Relaxed structures from a DFT study of these cases:
- tetrakis(dimethylamido)zirconium adsorbed on a full inhibitor layer of bis(dimethylamino)dimethylsilane (bound by SiMe2(NMe2)2 + H* → SiC4H12N* + C2H7N; 2.1 per nm²) on amorphous SiO2 with 4.1 OH per nm²
- the reaction O-H* + Zr(NMe2)4 → O-Zr(NMe2)3* + HNMe2 (Zr(NMe2)4 = tetrakis(dimethylamido)zirconium) at a full inhibitor layer of bis(dimethylamino)dimethylsilane (bound by SiMe2(NMe2)2 + H* → SiC4H12N* + C2H7N; 2.1 per nm²) on amorphous SiO2 with 4.1 OH per nm²
- the reaction O-[C4H12NSi]* + Zr(NMe2)4 → O-Zr(NMe2)3* + [C4H12NSi]NMe2 (Zr(NMe2)4 = tetrakis(dimethylamido)zirconium) at a full inhibitor layer of bis(dimethylamino)dimethylsilane (bound by SiMe2(NMe2)2 + H* → SiC4H12N* + C2H7N; 2.1 per nm²) on amorphous SiO2 with 4.1 OH per nm²
- tetrakis(dimethylamido)zirconium adsorbed on a full inhibitor layer of bis(dimethylamino)dimethylsilane (bound by SiMe2(NMe2)2 + H* → SiC4H12N* + C2H7N; 2.1 per nm²), less one molecule per cell, on amorphous SiO2 with 4.1 OH per nm²
- the reaction O-[C4H12NSi]* + Zr(NMe2)4 → O-Zr(NMe2)3* + [C4H12NSi]NMe2 (Zr(NMe2)4 = tetrakis(dimethylamido)zirconium) at a full inhibitor layer of bis(dimethylamino)dimethylsilane (bound by SiMe2(NMe2)2 + H* → SiC4H12N* + C2H7N; 2.1 per nm²), less one molecule per cell, on amorphous SiO2 with 4.1 OH per nm²
- the reaction O-H* + Zr(NMe2)4 → O-Zr(NMe2)3* + HNMe2 (Zr(NMe2)4 = tetrakis(dimethylamido)zirconium) at a full inhibitor layer of bis(dimethylamino)dimethylsilane (bound by SiMe2(NMe2)2 + H* → SiC4H12N* + C2H7N; 2.1 per nm²), less one molecule per cell, on amorphous SiO2 with 4.1 OH per nm²

They can include metastable forms and reference structures, such as a clean host or a free molecule. Learned potentials proposed many of the starting structures, and made any amorphous part.

A slab (C14H51N5O60Si31Zr), relaxed in r2SCAN+rVV10 with the first 34 atoms held:
162
Lattice="12.0481 0 0 -0.1842 12.0409 0 0 0 30" pbc="T T F"
H 6.495 8.504 6
H 1.397 2.37 6.221
H 5.891 4.253 6.189
H 11.44 11.547 6.235
O 0.269 11.591 6.618
O 0.771 2.226 6.933
O 8.161 3.645 7.092
H 10.633 4.226 7.212
Si 6.606 3.958 7.436
Si 6.571 8.685 7.449
Si 0.771 0.764 7.654
O 7.192 10.182 7.744
H 2.94 4.14 7.884
Si 9.444 3.98 8.027
O 5.941 2.668 8.148
O 7.549 7.546 8.092
O 5.076 8.57 8.086
O 2.237 0.405 8.21
O 6.488 5.182 8.481
O 9.145 0.083 8.704
O 11.695 0.874 8.784
O 9.067 5.368 8.81
O 3.884 10.753 8.875
O 9.703 2.679 8.951
Si 7.654 6.183 8.968
Si 7.948 10.878 9.001
Si 3.326 0.06 9.346
Si 10.2 1.178 9.301
Si 4.285 9.267 9.312
O 8.806 9.659 9.647
O 2.968 8.441 9.835
O 6.863 11.426 10.101
O 5.329 9.28 10.562
O 2.308 11.819 10.685
Si 3.018 4.298 9.335
O 3.024 5.894 9.47
O 4.477 1.162 9.664
Si 5.371 2.514 9.669
O 4.387 3.743 9.993
O 1.806 3.609 10.166
O 7.312 6.463 10.52
Si 2.851 7.024 10.58
O 6.558 2.639 10.789
O 10.338 1.065 10.9
Si 9.191 9.479 11.216
O 1.41 6.797 11.286
O 10.676 10.018 11.456
O 11.743 3.223 11.564
O 4.133 7.041 11.588
Si 1.309 3.314 11.683
O 9.01 7.969 11.741
Si 7.092 11.487 11.707
O 9.083 3.142 11.869
Si 4.97 8.407 11.921
O 7.968 0.854 12.014
Si 10.495 2.284 11.954
Si 7.609 2.417 12.006
Si 7.666 7.087 11.962
Si 2.006 0.299 12.133
O 8.153 10.347 12.107
O 1.998 1.934 12.222
O 0.305 11.857 12.314
O 6.406 7.967 12.52
O 1.663 4.585 12.657
Si 1.137 6.131 12.747
Si 11.439 10.611 12.75
O 5.848 11.363 12.733
O 3.992 9.266 12.873
O 7.96 5.949 13.048
O 0.337 9.388 13.221
O 11.655 6.19 13.294
O 2.726 11.614 13.266
O 10.777 1.756 13.439
O 7.086 2.756 13.5
H 5.008 5.625 13.547
H 9.349 3.86 13.616
O 1.912 7.168 13.75
O 10.37 11.184 13.838
Si 3.36 10.288 13.963
H 4.993 4.033 14.293
Si 1.135 8.502 14.318
H 7.937 10.333 14.372
Si 5.935 11.331 14.392
Si 10.304 0.636 14.522
O 9.323 4.237 14.505
C 4.768 5.086 14.466
Si 8.544 5.661 14.535
H 3.691 5.186 14.623
O 8.725 0.937 14.735
Si 7.399 1.866 14.862
Si 11.266 6.539 14.865
O 9.664 6.778 14.945
O 2.276 9.494 14.886
O 7.118 10.347 14.879
O 4.54 10.744 14.946
O 6.197 0.789 14.969
H 5.856 8.159 15.25
O -0.008 7.926 15.31
O 7.365 5.594 15.622
O 11.811 5.362 15.795
O 11.091 0.691 15.896
Si 5.711 5.787 15.899
H 7.509 3.713 16.124
C 5.458 7.609 16.106
O 7.375 2.758 16.194
H 4.395 7.845 16.198
H 10.418 9.64 16.168
H 4.149 3.432 16.404
H 8.721 9.297 16.533
H 1.399 3.08 16.664
H 2.678 11.505 16.783
H 2.6 5.81 16.869
H 5.964 8.004 16.99
C 9.722 9.382 16.977
H 11.775 2.772 17.109
H 1.833 0.836 17.216
H 9.623 4.669 17.34
N 5.315 4.922 17.318
Si 0.299 5.146 17.349
H 10.021 8.387 17.337
C 0.623 3.325 17.396
C 4.575 3.678 17.377
H 2.091 9.286 17.538
C 1.87 6.093 17.633
H 1.719 7.17 17.571
C 2.035 11.914 17.573
H 5.217 2.842 17.68
Zr 11.141 11.835 17.718
H 9.137 6.284 17.886
N 0.945 11.011 17.901
N 9.763 10.375 18.034
H 3.748 3.755 18.096
C 9.718 5.391 18.155
H 9.407 1.778 18.269
C 1.416 9.706 18.297
H 2.857 0.08 18.445
H 0.951 2.978 18.378
N 11.111 5.714 18.395
H 0.574 9.024 18.429
H 6.469 6.206 18.52
C 5.903 5.276 18.594
H 2.327 5.865 18.6
H 7.754 10.146 18.639
H 6.588 4.493 18.95
H 9.25 4.948 19.045
C 8.772 10.132 19.056
C 9.964 1.94 19.204
H 10.3 2.986 19.203
H 1.978 9.745 19.243
N 11.086 1.03 19.317
H 5.129 5.413 19.362
H 10.755 7.495 19.47
H 8.916 9.148 19.527
C 11.307 6.547 19.559
H 0.313 6.79 19.692
H 8.837 10.893 19.836
H 9.248 1.816 20.03
H 0.689 0.606 20.525
C 11.88 1.28 20.495
H 0.207 2.316 20.518
H 10.956 6.049 20.474
H 11.295 1.132 21.415

A slab (C16H58N6O60Si31Zr), relaxed in r2SCAN+rVV10 with the first 34 atoms held:
172
Lattice="12.0481 0 0 -0.1842 12.0409 0 0 0 30" pbc="T T F"
H 6.495 8.504 6
H 1.397 2.37 6.221
H 5.891 4.253 6.189
H 11.44 11.547 6.236
O 0.269 11.591 6.618
O 0.771 2.226 6.933
O 8.161 3.645 7.092
H 10.633 4.226 7.212
Si 6.606 3.958 7.436
Si 6.571 8.685 7.449
Si 0.771 0.764 7.654
O 7.192 10.182 7.744
H 2.94 4.14 7.884
Si 9.444 3.98 8.027
O 5.941 2.668 8.148
O 7.549 7.546 8.092
O 5.076 8.57 8.086
O 2.237 0.405 8.21
O 6.488 5.182 8.481
O 9.145 0.083 8.704
O 11.695 0.874 8.784
O 9.067 5.368 8.81
O 3.884 10.753 8.875
O 9.703 2.679 8.951
Si 7.654 6.183 8.968
Si 7.948 10.878 9.001
Si 3.326 0.06 9.346
Si 10.2 1.178 9.301
Si 4.285 9.267 9.312
O 8.806 9.659 9.647
O 2.968 8.441 9.835
O 6.863 11.426 10.101
O 5.329 9.28 10.562
O 2.308 11.819 10.685
Si 3.01 4.301 9.342
O 2.963 5.891 9.527
O 4.474 1.168 9.666
Si 5.371 2.518 9.67
O 4.392 3.755 9.988
O 1.809 3.576 10.159
O 7.302 6.461 10.518
Si 2.819 7.042 10.624
O 6.564 2.633 10.792
O 10.367 1.077 10.897
Si 9.206 9.464 11.208
O 1.397 6.834 11.387
O 10.705 9.979 11.424
O 11.762 3.258 11.602
O 4.117 7.059 11.615
Si 1.333 3.326 11.691
O 9.008 7.955 11.732
Si 7.119 11.489 11.704
O 9.105 3.154 11.846
Si 10.517 2.297 11.948
Si 4.964 8.423 11.925
O 8.005 0.854 12.008
Si 7.638 2.418 11.992
Si 7.651 7.093 11.957
Si 2.018 0.306 12.134
O 8.178 10.345 12.098
O 2.001 1.937 12.229
O 0.324 11.84 12.323
O 6.407 7.994 12.51
O 1.746 4.597 12.642
Si 11.462 10.578 12.72
O 5.886 11.372 12.742
Si 1.198 6.127 12.856
O 4.006 9.303 12.876
O 7.896 5.954 13.058
O 0.379 9.364 13.183
O 2.766 11.66 13.267
O 10.784 1.741 13.424
O 7.147 2.755 13.496
H 9.416 3.967 13.589
O 11.788 6.066 13.57
O 1.988 7.197 13.82
O 10.348 11.145 13.766
H 5.295 4.895 14.026
Si 3.395 10.335 13.968
Si 1.182 8.543 14.327
H 7.968 10.282 14.344
Si 5.988 11.338 14.4
Si 10.353 0.579 14.481
O 9.394 4.339 14.481
Si 8.59 5.756 14.513
O 8.811 0.964 14.812
O 9.656 6.955 14.778
H 5.653 7.957 14.808
Si 7.462 1.874 14.858
O 2.299 9.563 14.889
O 7.176 10.361 14.886
O 6.269 0.793 14.983
H 1.175 2.238 14.99
C 4.885 4.874 15.04
H 3.865 5.261 14.985
Si 11.236 6.644 15.038
O 4.582 10.776 14.952
H 0.075 3.62 15.11
H 1.822 3.861 15.164
H 4.841 3.827 15.347
O 0.048 8.02 15.346
C 1.011 3.203 15.476
O 7.511 5.654 15.702
O 11.299 0.469 15.756
C 5.545 7.736 15.871
H 7.69 3.735 16.051
O 7.395 2.819 16.155
Si 5.918 5.95 16.153
H 4.518 7.976 16.157
O 11.443 5.706 16.31
H 6.216 8.419 16.391
H 11.424 1.136 16.497
H 10.365 3.436 16.62
H 2.186 5.618 16.61
H 10.43 9.862 16.727
H 8.581 8.423 16.772
H 2.317 7.886 17.099
H 2.143 0.761 17.222
H 3.339 2.045 17.25
Si 1.028 2.933 17.307
H 3.299 4.43 17.305
H 9.529 2.069 17.376
C 10.306 2.825 17.521
C 2.493 5.132 17.538
H 5.626 3.5 17.588
C 2.396 1.717 17.693
H 8.566 6.955 17.744
C 8.902 7.992 17.731
C 10.727 9.484 17.716
N 11.587 2.169 17.787
N 5.72 5.591 17.817
H 11.806 9.608 17.8
N 10.337 8.101 17.896
H 1.979 9.398 17.942
C 2.182 8.325 18.087
N 1.33 4.476 18.174
H 2.898 5.885 18.211
Zr 11.594 6.482 18.22
H 10.016 3.459 18.358
C 5.703 4.252 18.371
H 5.698 7.603 18.431
H 8.362 8.53 18.528
H 10.243 10.133 18.464
H 3.143 8.249 18.619
H 8.778 5.178 18.698
H 10.726 0.561 18.818
H 2.576 1.53 18.752
N 1.112 7.673 18.802
H 6.615 4.034 18.943
C 5.699 6.601 18.855
C 11.5 1.321 18.971
H 4.852 4.135 19.057
H 0.395 0.808 19.153
H 4.798 6.492 19.478
H 6.566 6.516 19.523
C 1.642 4.225 19.592
H 2.55 3.622 19.722
C 9.154 5.213 19.724
N 10.563 5.53 19.772
H 11.231 1.898 19.866
H 0.757 9.392 19.981
H 0.806 3.715 20.072
H 1.807 5.18 20.099
C 0.87 8.303 20.085
H 8.942 4.231 20.179
H 8.553 5.957 20.271
H -0.057 7.934 20.539
H 1.687 8.119 20.8
C 11.006 5.53 21.149
H 0.012 5.796 21.237
H 10.882 4.537 21.611
H 10.432 6.241 21.767

A slab (C10H40N4O60Si30Zr), relaxed in r2SCAN+rVV10 with the first 34 atoms held:
145
Lattice="12.0481 0 0 -0.1842 12.0409 0 0 0 30" pbc="T T F"
H 6.495 8.504 6
H 1.397 2.37 6.221
H 5.891 4.253 6.189
H 11.44 11.547 6.235
O 0.269 11.591 6.618
O 0.771 2.226 6.933
O 8.161 3.645 7.092
H 10.633 4.226 7.212
Si 6.606 3.958 7.436
Si 6.571 8.685 7.449
Si 0.771 0.764 7.654
O 7.192 10.182 7.744
H 2.94 4.14 7.884
Si 9.444 3.98 8.027
O 5.941 2.668 8.148
O 7.549 7.546 8.092
O 5.076 8.57 8.086
O 2.237 0.405 8.21
O 6.488 5.182 8.481
O 9.145 0.083 8.704
O 11.695 0.874 8.784
O 9.067 5.368 8.81
O 3.884 10.753 8.875
O 9.703 2.679 8.951
Si 7.654 6.183 8.968
Si 7.948 10.878 9.001
Si 3.326 0.06 9.346
Si 10.2 1.178 9.301
Si 4.285 9.267 9.312
O 8.806 9.659 9.647
O 2.968 8.441 9.835
O 6.863 11.426 10.101
O 5.329 9.28 10.562
O 2.308 11.819 10.685
Si 3.025 4.303 9.333
O 3.024 5.897 9.472
O 4.473 1.164 9.662
Si 5.369 2.513 9.665
O 4.393 3.747 9.992
O 1.815 3.609 10.16
O 7.315 6.458 10.523
Si 2.849 7.026 10.584
O 6.564 2.628 10.773
O 10.344 1.075 10.9
Si 9.191 9.482 11.219
O 1.409 6.792 11.294
O 11.746 3.249 11.541
O 10.667 10.032 11.486
O 4.131 7.041 11.592
Si 1.314 3.319 11.674
O 9.012 7.969 11.735
Si 7.092 11.487 11.707
O 9.078 3.154 11.845
Si 10.497 2.312 11.932
Si 4.969 8.408 11.922
O 7.972 0.853 12.024
Si 7.612 2.417 11.991
Si 7.668 7.089 11.964
Si 2.004 0.294 12.135
O 8.147 10.344 12.105
O 1.987 1.932 12.214
O 0.306 11.849 12.338
O 6.406 7.967 12.519
O 1.68 4.583 12.657
O 5.845 11.356 12.725
Si 1.15 6.133 12.761
Si 11.415 10.626 12.791
O 3.991 9.265 12.876
O 7.967 5.962 13.061
O 11.683 6.155 13.347
O 0.282 9.393 13.292
O 2.733 11.615 13.265
O 10.784 1.809 13.424
O 7.079 2.774 13.473
H 9.331 3.87 13.608
O 1.918 7.188 13.749
H 4.864 5.591 13.774
O 10.343 11.239 13.859
Si 3.364 10.288 13.969
Si 1.127 8.503 14.35
H 7.984 10.39 14.434
Si 5.944 11.329 14.384
Si 10.321 0.699 14.524
O 9.314 4.235 14.502
Si 8.558 5.676 14.545
H 4.944 4.026 14.575
C 4.72 5.083 14.732
O 8.751 1.02 14.778
Si 7.383 1.895 14.844
O 6.206 0.793 14.937
Si 11.285 6.508 14.92
O 2.277 9.501 14.894
O 7.133 10.36 14.882
O 4.551 10.744 14.944
H 1.512 3.208 14.982
H 3.662 5.175 14.99
O 9.686 6.776 14.96
H 1.713 1.457 15.097
H 5.818 8.142 15.149
O 0.028 7.883 15.366
O 7.395 5.614 15.647
C 1.812 2.398 15.655
O 11.176 0.746 15.86
H 2.876 2.526 15.891
O 11.772 5.339 15.893
Si 5.777 5.868 16.04
O 7.251 2.813 16.148
H 7.476 3.752 16.082
C 5.544 7.7 16.109
H 11.756 1.497 16.218
H 4.501 7.958 16.312
H 4.671 3.364 16.758
N 0.974 2.381 16.853
H 9.844 3.281 16.854
H 6.165 8.195 16.857
H 1.424 0.374 17.354
H 1.817 6.93 17.399
Zr 0.212 4.25 17.478
N 5.476 5.131 17.552
C 4.878 3.82 17.723
C 1.435 1.375 17.803
C 9.596 3.315 17.925
H 8.729 3.981 18.028
H 2.461 1.577 18.143
H 9.28 2.301 18.201
H 5.558 3.143 18.254
H 3.936 3.881 18.281
H 3.273 6.433 18.278
C 2.181 6.526 18.348
N 1.562 5.244 18.624
H 6.457 6.651 18.62
H 0.776 1.353 18.675
N 10.725 3.776 18.712
C 6.019 5.666 18.784
H 1.949 7.26 19.132
H 6.8 5.013 19.197
H 5.241 5.77 19.552
C 1.938 4.698 19.912
H 1.516 3.695 20.049
H 3.027 4.608 20.019
C 10.419 3.867 20.119
H 9.578 4.55 20.302
H 10.138 2.887 20.53
H 11.278 4.237 20.68
H 1.576 5.327 20.738

A molecule (C6H18N2Si), relaxed in r2SCAN+rVV10:
27
C6H18N2Si
Si 0.196 -0.104 -0.541
C -0.839 -0.739 -1.964
H -0.475 -1.728 -2.253
H -1.891 -0.844 -1.688
H -0.787 -0.105 -2.852
C 1.954 0.13 -1.141
H 2.375 -0.769 -1.596
H 2.621 0.445 -0.336
H 1.967 0.913 -1.903
C 1.262 -2.181 1.015
N 0.247 -1.173 0.811
C -0.951 -1.43 1.584
H 0.922 -3.184 0.711
H 2.163 -1.946 0.45
H 1.54 -2.242 2.075
H -1.422 -2.389 1.318
H -1.68 -0.634 1.423
H -0.721 -1.465 2.657
C -0.052 1.989 1.236
N -0.54 1.345 0.034
C -1.356 2.224 -0.772
H -0.888 2.331 1.861
H 0.541 1.287 1.824
H 0.572 2.867 1.014
H -0.802 3.113 -1.111
H -2.222 2.583 -0.201
H -1.732 1.707 -1.654
